Relaxed structures from a DFT study of these cases:
- p-toluidine adsorbed on bare Mo(110)
- the reaction toluidine → C7H8N* + H* (by C-H scission; toluidine = p-toluidine) on bare Mo(110)
- the reaction toluidine → C7H8N* + H* (by N-H scission; toluidine = p-toluidine) on bare Mo(110)

They can include metastable forms and reference structures, such as a clean host or a free molecule. Learned potentials proposed many of the starting structures, and made any amorphous part.

A slab (C7H9Mo64N), relaxed in r2SCAN+rVV10 with the first 32 atoms held:
81
Lattice="10.8912 0 0 -3.6304 10.2683 0 0 0 27.5" pbc="T T F"
Mo 0.908 1.284 6
Mo 3.63 1.284 6
Mo 6.353 1.284 6
Mo 9.076 1.284 6
Mo 0 3.851 6
Mo 2.723 3.851 6
Mo 5.446 3.851 6
Mo 8.168 3.851 6
Mo -0.908 6.418 6
Mo 1.815 6.418 6
Mo 4.538 6.418 6
Mo 7.261 6.418 6
Mo -1.815 8.985 6
Mo 0.908 8.985 6
Mo 3.63 8.985 6
Mo 6.353 8.985 6
Mo 0 0 8.223
Mo 2.723 0 8.223
Mo 5.446 0 8.223
Mo 8.168 0 8.223
Mo -0.908 2.567 8.223
Mo 1.815 2.567 8.223
Mo 4.538 2.567 8.223
Mo 7.261 2.567 8.223
Mo -1.815 5.134 8.223
Mo 0.908 5.134 8.223
Mo 3.63 5.134 8.223
Mo 6.353 5.134 8.223
Mo -2.723 7.701 8.223
Mo 0 7.701 8.223
Mo 2.723 7.701 8.223
Mo 5.446 7.701 8.223
Mo 0.907 1.264 10.441
Mo 3.618 1.28 10.43
Mo 9.07 1.285 10.443
Mo 8.166 3.85 10.443
Mo 5.437 3.873 10.446
Mo -0.908 6.422 10.45
Mo -1.822 8.977 10.443
Mo 3.632 8.983 10.442
Mo 6.345 1.287 10.453
Mo 0.01 3.842 10.454
Mo 2.738 3.851 10.451
Mo 1.827 6.412 10.457
Mo 4.536 6.428 10.455
Mo 7.262 6.419 10.466
Mo 0.893 8.991 10.463
Mo 6.348 8.99 10.468
Mo 8.156 0.008 12.589
Mo 10.87 0.007 12.579
Mo 4.544 2.545 12.63
Mo 7.278 2.574 12.578
Mo 9.946 2.586 12.573
Mo 6.366 5.144 12.561
Mo 9.069 5.143 12.603
Mo 0.866 5.163 12.563
Mo -2.715 7.703 12.58
Mo 0.002 7.696 12.591
Mo 2.723 7.71 12.586
Mo 5.438 7.705 12.597
Mo 1.876 10.235 12.599
Mo 2.722 0.036 12.696
Mo 1.756 2.579 12.69
Mo 3.597 5.121 12.696
C 4.326 0.903 14.56
H 5.199 0.287 14.85
C 1.898 1.153 14.818
C 4.521 2.335 14.815
C 3.357 3.158 14.773
C 3.034 0.271 14.86
C 2.023 2.603 14.867
N 3.519 4.576 14.932
H 0.955 0.755 15.191
H 5.427 2.69 15.293
H 1.259 3.172 15.388
H 4.384 4.822 15.401
H 2.733 5.021 15.395
H 0.136 8.599 15.454
H -1.605 8.818 15.673
C -0.637 9.32 15.743
H -0.466 9.596 16.793

A slab (C7H9Mo64N), relaxed in r2SCAN+rVV10 with the first 32 atoms held:
81
Lattice="10.8912 0 0 -3.6304 10.2683 0 0 0 27.5" pbc="T T F"
Mo 0.908 1.284 6
Mo 3.63 1.284 6
Mo 6.353 1.284 6
Mo 9.076 1.284 6
Mo 0 3.851 6
Mo 2.723 3.851 6
Mo 5.446 3.851 6
Mo 8.168 3.851 6
Mo -0.908 6.418 6
Mo 1.815 6.418 6
Mo 4.538 6.418 6
Mo 7.261 6.418 6
Mo -1.815 8.985 6
Mo 0.908 8.985 6
Mo 3.63 8.985 6
Mo 6.353 8.985 6
Mo 0 0 8.223
Mo 2.723 0 8.223
Mo 5.446 0 8.223
Mo 8.168 0 8.223
Mo -0.908 2.567 8.223
Mo 1.815 2.567 8.223
Mo 4.538 2.567 8.223
Mo 7.261 2.567 8.223
Mo -1.815 5.134 8.223
Mo 0.908 5.134 8.223
Mo 3.63 5.134 8.223
Mo 6.353 5.134 8.223
Mo -2.723 7.701 8.223
Mo 0 7.701 8.223
Mo 2.723 7.701 8.223
Mo 5.446 7.701 8.223
Mo 3.634 1.279 10.443
Mo 6.354 1.281 10.444
Mo -0.005 3.841 10.443
Mo 2.705 3.844 10.44
Mo 8.173 3.852 10.45
Mo 1.816 6.406 10.43
Mo -1.818 8.986 10.442
Mo 3.654 8.984 10.447
Mo 0.914 1.281 10.468
Mo 9.078 1.285 10.466
Mo 5.434 3.857 10.453
Mo -0.897 6.407 10.462
Mo 4.534 6.433 10.451
Mo 7.251 6.427 10.457
Mo 0.913 8.978 10.453
Mo 6.364 8.986 10.455
Mo 5.447 0.019 12.579
Mo 8.173 0.014 12.561
Mo 4.567 2.538 12.572
Mo -0.909 2.573 12.58
Mo 1.829 2.55 12.58
Mo 7.271 2.564 12.603
Mo 6.392 5.104 12.564
Mo 9.071 5.135 12.592
Mo -2.716 7.704 12.586
Mo -0.051 7.747 12.598
Mo 2.701 7.699 12.63
Mo -3.623 10.263 12.598
Mo -0.898 10.258 12.591
Mo 0.941 5.143 12.696
Mo 3.661 5.084 12.691
Mo 5.446 7.667 12.695
C 1.227 6.952 14.561
C 2.269 4.744 14.819
C 3.674 6.788 14.773
H 0.355 7.57 14.85
C 2.512 7.611 14.817
C 3.595 5.345 14.868
C 1.059 5.522 14.861
N 4.958 7.411 14.932
H 2.207 3.724 15.194
H 2.545 8.584 15.295
H 4.385 4.815 15.39
H 5.638 6.819 15.398
H 4.903 8.311 15.399
H -1.015 5.567 15.451
H -0.228 4 15.679
C -0.078 5.08 15.744
H 0.123 5.34 16.793

A slab (C7H9Mo64N), relaxed in r2SCAN+rVV10 with the first 32 atoms held:
81
Lattice="10.8912 0 0 -3.6304 10.2683 0 0 0 27.5" pbc="T T F"
Mo 0.908 1.284 6
Mo 3.63 1.284 6
Mo 6.353 1.284 6
Mo 9.076 1.284 6
Mo 0 3.851 6
Mo 2.723 3.851 6
Mo 5.446 3.851 6
Mo 8.168 3.851 6
Mo -0.908 6.418 6
Mo 1.815 6.418 6
Mo 4.538 6.418 6
Mo 7.261 6.418 6
Mo -1.815 8.985 6
Mo 0.908 8.985 6
Mo 3.63 8.985 6
Mo 6.353 8.985 6
Mo 0 0 8.223
Mo 2.723 0 8.223
Mo 5.446 0 8.223
Mo 8.168 0 8.223
Mo -0.908 2.567 8.223
Mo 1.815 2.567 8.223
Mo 4.538 2.567 8.223
Mo 7.261 2.567 8.223
Mo -1.815 5.134 8.223
Mo 0.908 5.134 8.223
Mo 3.63 5.134 8.223
Mo 6.353 5.134 8.223
Mo -2.723 7.701 8.223
Mo 0 7.701 8.223
Mo 2.723 7.701 8.223
Mo 5.446 7.701 8.223
Mo 0.916 1.277 10.449
Mo 6.354 1.285 10.443
Mo 2.724 3.848 10.429
Mo -0.911 6.413 10.443
Mo 4.529 6.424 10.449
Mo 6.35 8.985 10.429
Mo 3.644 1.277 10.457
Mo 9.079 1.28 10.46
Mo 0.005 3.849 10.459
Mo 5.441 3.852 10.459
Mo 8.169 3.852 10.469
Mo 1.808 6.421 10.451
Mo 7.258 6.422 10.458
Mo -1.81 8.98 10.451
Mo 0.901 8.975 10.452
Mo 3.62 8.995 10.457
Mo 0.922 5.089 12.545
Mo 8.121 7.699 12.544
Mo 2.709 0.009 12.649
Mo 8.219 0.011 12.557
Mo 1.818 2.571 12.581
Mo 4.532 2.618 12.557
Mo 7.269 2.578 12.588
Mo 9.978 2.578 12.599
Mo 3.63 5.127 12.58
Mo 6.364 5.132 12.599
Mo 9.071 5.126 12.59
Mo 2.736 7.691 12.649
Mo 5.449 7.705 12.581
Mo 7.255 10.265 12.58
Mo 5.453 0.01 12.712
Mo 0.004 7.707 12.687
C 3.963 0.026 14.735
C 2.332 8.876 14.734
C 1.486 7.674 14.759
C -0.521 9.098 14.758
C 1.757 10.183 14.931
C 0.082 7.821 14.999
H 3.515 0.943 15.108
H 1.933 6.764 15.15
H 3.347 8.756 15.106
H -1.528 9.218 15.148
H 7.181 0.917 15.579
H 5.74 1.938 15.581
H -0.26 5.907 15.553
H -1.612 6.867 15.553
N -0.609 6.847 15.709
C 6.106 0.927 15.78
H 5.953 0.709 16.844

A slab (C7H9Mo64N), relaxed in r2SCAN+rVV10 with the first 32 atoms held:
81
Lattice="10.8912 0 0 -3.6304 10.2683 0 0 0 27.5" pbc="T T F"
Mo 0.908 1.284 6
Mo 3.63 1.284 6
Mo 6.353 1.284 6
Mo 9.076 1.284 6
Mo 0 3.851 6
Mo 2.723 3.851 6
Mo 5.446 3.851 6
Mo 8.168 3.851 6
Mo -0.908 6.418 6
Mo 1.815 6.418 6
Mo 4.538 6.418 6
Mo 7.261 6.418 6
Mo -1.815 8.985 6
Mo 0.908 8.985 6
Mo 3.63 8.985 6
Mo 6.353 8.985 6
Mo 0 0 8.223
Mo 2.723 0 8.223
Mo 5.446 0 8.223
Mo 8.168 0 8.223
Mo -0.908 2.567 8.223
Mo 1.815 2.567 8.223
Mo 4.538 2.567 8.223
Mo 7.261 2.567 8.223
Mo -1.815 5.134 8.223
Mo 0.908 5.134 8.223
Mo 3.63 5.134 8.223
Mo 6.353 5.134 8.223
Mo -2.723 7.701 8.223
Mo 0 7.701 8.223
Mo 2.723 7.701 8.223
Mo 5.446 7.701 8.223
Mo 0.91 1.281 10.447
Mo 9.075 1.303 10.44
Mo 8.181 3.857 10.44
Mo 4.541 6.416 10.447
Mo 7.261 6.415 10.449
Mo -1.813 8.985 10.449
Mo 0.906 8.97 10.44
Mo 3.611 8.979 10.44
Mo 3.642 1.273 10.455
Mo 6.349 1.287 10.457
Mo 0.005 3.848 10.461
Mo 2.729 3.846 10.45
Mo 5.459 3.843 10.455
Mo -0.905 6.416 10.465
Mo 1.819 6.414 10.462
Mo 6.34 8.994 10.461
Mo -0.896 2.548 12.592
Mo 1.798 2.561 12.575
Mo -1.814 5.141 12.578
Mo 0.916 5.128 12.602
Mo 3.63 5.152 12.575
Mo 6.361 5.151 12.573
Mo -2.71 7.692 12.604
Mo -0.006 7.698 12.579
Mo 2.745 7.696 12.591
Mo 5.483 7.673 12.579
Mo -3.591 10.242 12.579
Mo -0.921 10.255 12.573
Mo 4.484 2.605 12.661
Mo 7.268 2.562 12.662
Mo 4.573 10.243 12.708
Mo 1.823 10.263 12.662
C 8.191 1.505 14.716
C 3.127 9.748 14.718
C 5.74 1.719 14.791
C 8.104 0.047 14.859
C 5.57 0.297 14.861
C 7.025 2.353 14.861
N 4.589 2.534 14.929
H 9.133 1.939 15.06
H 3.032 8.716 15.063
H 3.791 2.069 15.345
H 4.762 3.441 15.344
H 7.118 3.311 15.36
H 1.067 10.158 15.36
H 5.465 8.535 15.565
H 6.483 9.973 15.563
C 5.466 9.614 15.748
H 5.229 9.782 16.808

A slab (C7H9Mo64N), relaxed in r2SCAN+rVV10 with the first 32 atoms held:
81
Lattice="10.8912 0 0 -3.6304 10.2683 0 0 0 27.5" pbc="T T F"
Mo 0.908 1.284 6
Mo 3.63 1.284 6
Mo 6.353 1.284 6
Mo 9.076 1.284 6
Mo 0 3.851 6
Mo 2.723 3.851 6
Mo 5.446 3.851 6
Mo 8.168 3.851 6
Mo -0.908 6.418 6
Mo 1.815 6.418 6
Mo 4.538 6.418 6
Mo 7.261 6.418 6
Mo -1.815 8.985 6
Mo 0.908 8.985 6
Mo 3.63 8.985 6
Mo 6.353 8.985 6
Mo 0 0 8.223
Mo 2.723 0 8.223
Mo 5.446 0 8.223
Mo 8.168 0 8.223
Mo -0.908 2.567 8.223
Mo 1.815 2.567 8.223
Mo 4.538 2.567 8.223
Mo 7.261 2.567 8.223
Mo -1.815 5.134 8.223
Mo 0.908 5.134 8.223
Mo 3.63 5.134 8.223
Mo 6.353 5.134 8.223
Mo -2.723 7.701 8.223
Mo 0 7.701 8.223
Mo 2.723 7.701 8.223
Mo 5.446 7.701 8.223
Mo 3.622 1.284 10.449
Mo 9.073 1.285 10.446
Mo 5.447 3.86 10.443
Mo 8.168 3.851 10.447
Mo -0.908 6.419 10.447
Mo 1.814 6.417 10.448
Mo -1.822 8.974 10.436
Mo 3.634 8.984 10.442
Mo 0.91 1.271 10.451
Mo 6.344 1.293 10.46
Mo 0.012 3.84 10.456
Mo 2.739 3.852 10.458
Mo 4.534 6.419 10.466
Mo 7.261 6.418 10.465
Mo 0.901 8.993 10.453
Mo 6.348 8.991 10.464
Mo 2.715 0.025 12.649
Mo 8.161 0.002 12.594
Mo 10.877 0.012 12.591
Mo 7.275 2.578 12.577
Mo 9.958 2.574 12.576
Mo -1.819 5.144 12.6
Mo 6.366 5.135 12.575
Mo 0.879 5.16 12.569
Mo 3.63 5.15 12.603
Mo 0.007 7.693 12.579
Mo 2.711 7.725 12.583
Mo 5.44 7.716 12.599
Mo 8.161 7.685 12.563
Mo 1.876 10.241 12.598
Mo 1.772 2.609 12.707
Mo 4.522 2.557 12.679
C 4.305 0.827 14.576
C 1.859 0.908 14.843
C 3.053 0.149 14.904
H 5.207 0.256 14.866
C 4.398 2.262 14.875
C 1.917 2.367 14.92
C 3.195 3.016 14.974
H 4.027 5.039 15.012
H 0.941 0.441 15.199
H 0.271 8.587 15.192
H 5.3 2.647 15.339
H 1.074 2.877 15.373
H -1.396 8.614 15.395
C 3.263 4.416 15.516
H 2.301 4.926 15.453
N -0.535 9.146 15.472
H 3.572 4.391 16.567

A slab (C7H9Mo64N), relaxed in r2SCAN+rVV10 with the first 32 atoms held:
81
Lattice="10.8912 0 0 -3.6304 10.2683 0 0 0 27.5" pbc="T T F"
Mo 0.908 1.284 6
Mo 3.63 1.284 6
Mo 6.353 1.284 6
Mo 9.076 1.284 6
Mo 0 3.851 6
Mo 2.723 3.851 6
Mo 5.446 3.851 6
Mo 8.168 3.851 6
Mo -0.908 6.418 6
Mo 1.815 6.418 6
Mo 4.538 6.418 6
Mo 7.261 6.418 6
Mo -1.815 8.985 6
Mo 0.908 8.985 6
Mo 3.63 8.985 6
Mo 6.353 8.985 6
Mo 0 0 8.223
Mo 2.723 0 8.223
Mo 5.446 0 8.223
Mo 8.168 0 8.223
Mo -0.908 2.567 8.223
Mo 1.815 2.567 8.223
Mo 4.538 2.567 8.223
Mo 7.261 2.567 8.223
Mo -1.815 5.134 8.223
Mo 0.908 5.134 8.223
Mo 3.63 5.134 8.223
Mo 6.353 5.134 8.223
Mo -2.723 7.701 8.223
Mo 0 7.701 8.223
Mo 2.723 7.701 8.223
Mo 5.446 7.701 8.223
Mo 0.897 1.287 10.442
Mo 3.626 1.262 10.432
Mo 0.003 3.845 10.441
Mo 8.17 3.867 10.433
Mo 7.267 6.445 10.438
Mo 0.913 8.964 10.444
Mo 6.333 1.287 10.469
Mo 9.049 1.294 10.471
Mo 2.742 3.835 10.46
Mo 5.454 3.859 10.471
Mo -0.902 6.421 10.458
Mo 1.835 6.408 10.459
Mo 4.537 6.419 10.452
Mo -1.817 8.983 10.462
Mo 3.631 8.987 10.456
Mo 6.344 8.988 10.453
Mo -0.954 10.243 12.544
Mo 10.882 0.01 12.589
Mo 1.787 2.544 12.577
Mo -0.896 2.591 12.587
Mo -1.768 5.147 12.554
Mo 0.917 5.117 12.586
Mo 6.377 5.182 12.561
Mo 0.014 7.695 12.591
Mo 2.727 7.708 12.584
Mo 5.449 7.709 12.579
Mo 8.161 7.705 12.587
Mo 1.807 10.239 12.598
Mo 4.563 10.265 12.614
Mo 4.479 2.489 12.689
Mo 7.314 2.609 12.743
Mo 3.589 5.15 12.704
C 5.315 1.299 14.639
C 6.295 3.934 14.593
C 4.852 3.695 14.743
C 6.756 1.53 14.909
C 4.375 2.382 14.924
N 3.983 4.816 14.926
H 6.643 4.94 14.885
H 4.943 0.313 14.952
C 7.195 2.864 14.984
H 3.778 9.738 15.162
H 3.405 2.183 15.363
H 8.153 3.107 15.427
H 3.122 4.574 15.403
H 4.428 5.614 15.366
C 7.543 0.46 15.615
H 8.61 0.693 15.626
H 7.199 0.379 16.654

A slab (C7H9Mo64N), relaxed in r2SCAN+rVV10 with the first 32 atoms held:
81
Lattice="10.8912 0 0 -3.6304 10.2683 0 0 0 27.5" pbc="T T F"
Mo 0.908 1.284 6
Mo 3.63 1.284 6
Mo 6.353 1.284 6
Mo 9.076 1.284 6
Mo 0 3.851 6
Mo 2.723 3.851 6
Mo 5.446 3.851 6
Mo 8.168 3.851 6
Mo -0.908 6.418 6
Mo 1.815 6.418 6
Mo 4.538 6.418 6
Mo 7.261 6.418 6
Mo -1.815 8.985 6
Mo 0.908 8.985 6
Mo 3.63 8.985 6
Mo 6.353 8.985 6
Mo 0 0 8.223
Mo 2.723 0 8.223
Mo 5.446 0 8.223
Mo 8.168 0 8.223
Mo -0.908 2.567 8.223
Mo 1.815 2.567 8.223
Mo 4.538 2.567 8.223
Mo 7.261 2.567 8.223
Mo -1.815 5.134 8.223
Mo 0.908 5.134 8.223
Mo 3.63 5.134 8.223
Mo 6.353 5.134 8.223
Mo -2.723 7.701 8.223
Mo 0 7.701 8.223
Mo 2.723 7.701 8.223
Mo 5.446 7.701 8.223
Mo 0.922 1.273 10.439
Mo 3.613 1.283 10.436
Mo 6.343 1.289 10.445
Mo 9.065 1.285 10.444
Mo 8.167 3.854 10.445
Mo -1.82 8.966 10.436
Mo 3.633 8.983 10.436
Mo 0.006 3.842 10.451
Mo 2.739 3.857 10.46
Mo 5.436 3.875 10.454
Mo -0.901 6.418 10.45
Mo 1.825 6.409 10.46
Mo 4.54 6.422 10.454
Mo 7.261 6.418 10.471
Mo 0.891 8.989 10.467
Mo 6.349 8.994 10.458
Mo 8.147 0.015 12.609
Mo 10.861 0.01 12.596
Mo 4.53 2.53 12.635
Mo 7.284 2.594 12.576
Mo 9.936 2.583 12.574
Mo -1.798 5.145 12.603
Mo 6.36 5.14 12.573
Mo 0.861 5.167 12.573
Mo 2.714 7.715 12.577
Mo 5.457 7.711 12.617
Mo 8.168 7.67 12.563
Mo 1.905 10.256 12.576
Mo 1.746 2.604 12.683
Mo 3.61 5.121 12.705
Mo 0.047 7.737 12.652
Mo -0.974 10.242 12.686
H 5.799 9.394 13.739
C 4.346 0.866 14.547
C -0.697 9.035 14.659
C 3.063 0.214 14.809
H 5.234 0.258 14.811
C 1.899 1.047 14.829
C 4.496 2.294 14.814
C 3.309 3.092 14.76
C 1.99 2.503 14.88
N 3.458 4.515 14.936
H 0.209 8.472 14.939
H -1.594 8.619 15.116
H 0.966 0.611 15.176
H 5.386 2.667 15.31
H 1.231 3.047 15.433
H 2.653 4.946 15.379
H 4.3 4.754 15.45

A slab (C7H9Mo64N), relaxed in r2SCAN+rVV10 with the first 32 atoms held:
81
Lattice="10.8912 0 0 -3.6304 10.2683 0 0 0 27.5" pbc="T T F"
Mo 0.908 1.284 6
Mo 3.63 1.284 6
Mo 6.353 1.284 6
Mo 9.076 1.284 6
Mo 0 3.851 6
Mo 2.723 3.851 6
Mo 5.446 3.851 6
Mo 8.168 3.851 6
Mo -0.908 6.418 6
Mo 1.815 6.418 6
Mo 4.538 6.418 6
Mo 7.261 6.418 6
Mo -1.815 8.985 6
Mo 0.908 8.985 6
Mo 3.63 8.985 6
Mo 6.353 8.985 6
Mo 0 0 8.223
Mo 2.723 0 8.223
Mo 5.446 0 8.223
Mo 8.168 0 8.223
Mo -0.908 2.567 8.223
Mo 1.815 2.567 8.223
Mo 4.538 2.567 8.223
Mo 7.261 2.567 8.223
Mo -1.815 5.134 8.223
Mo 0.908 5.134 8.223
Mo 3.63 5.134 8.223
Mo 6.353 5.134 8.223
Mo -2.723 7.701 8.223
Mo 0 7.701 8.223
Mo 2.723 7.701 8.223
Mo 5.446 7.701 8.223
Mo 3.641 1.272 10.443
Mo 9.072 1.304 10.439
Mo 5.462 3.848 10.449
Mo 8.182 3.859 10.435
Mo 4.54 6.417 10.449
Mo 7.264 6.412 10.449
Mo 0.907 8.968 10.429
Mo 3.612 8.982 10.44
Mo 0.904 1.283 10.452
Mo 6.344 1.293 10.457
Mo 0.008 3.844 10.461
Mo 2.735 3.839 10.461
Mo -0.905 6.413 10.462
Mo 1.823 6.413 10.457
Mo -1.816 8.986 10.455
Mo 6.334 8.999 10.467
Mo -0.897 2.554 12.582
Mo 1.792 2.577 12.587
Mo -1.805 5.146 12.581
Mo 0.923 5.132 12.6
Mo 3.632 5.156 12.578
Mo 6.371 5.155 12.567
Mo -2.705 7.688 12.622
Mo 0.024 7.671 12.563
Mo 2.748 7.701 12.593
Mo 5.467 7.685 12.575
Mo -0.914 10.228 12.579
Mo -3.625 10.262 12.592
Mo 1.803 10.261 12.633
Mo 4.487 2.601 12.715
Mo 7.26 2.557 12.658
Mo 4.555 10.258 12.72
H -2.368 9.356 13.728
C 3.03 9.772 14.739
C 5.479 0.332 14.819
C 8.105 1.506 14.803
C 5.629 1.771 14.791
N 4.488 2.535 14.823
C 8.001 0.058 14.895
C 6.949 2.364 14.862
H 9.05 1.93 15.142
H 2.917 8.738 15.075
H 4.669 3.463 15.197
H 7.048 3.351 15.303
H 0.947 10.208 15.275
H 5.366 8.507 15.499
H 6.39 9.944 15.561
C 5.374 9.577 15.733
H 5.144 9.693 16.8
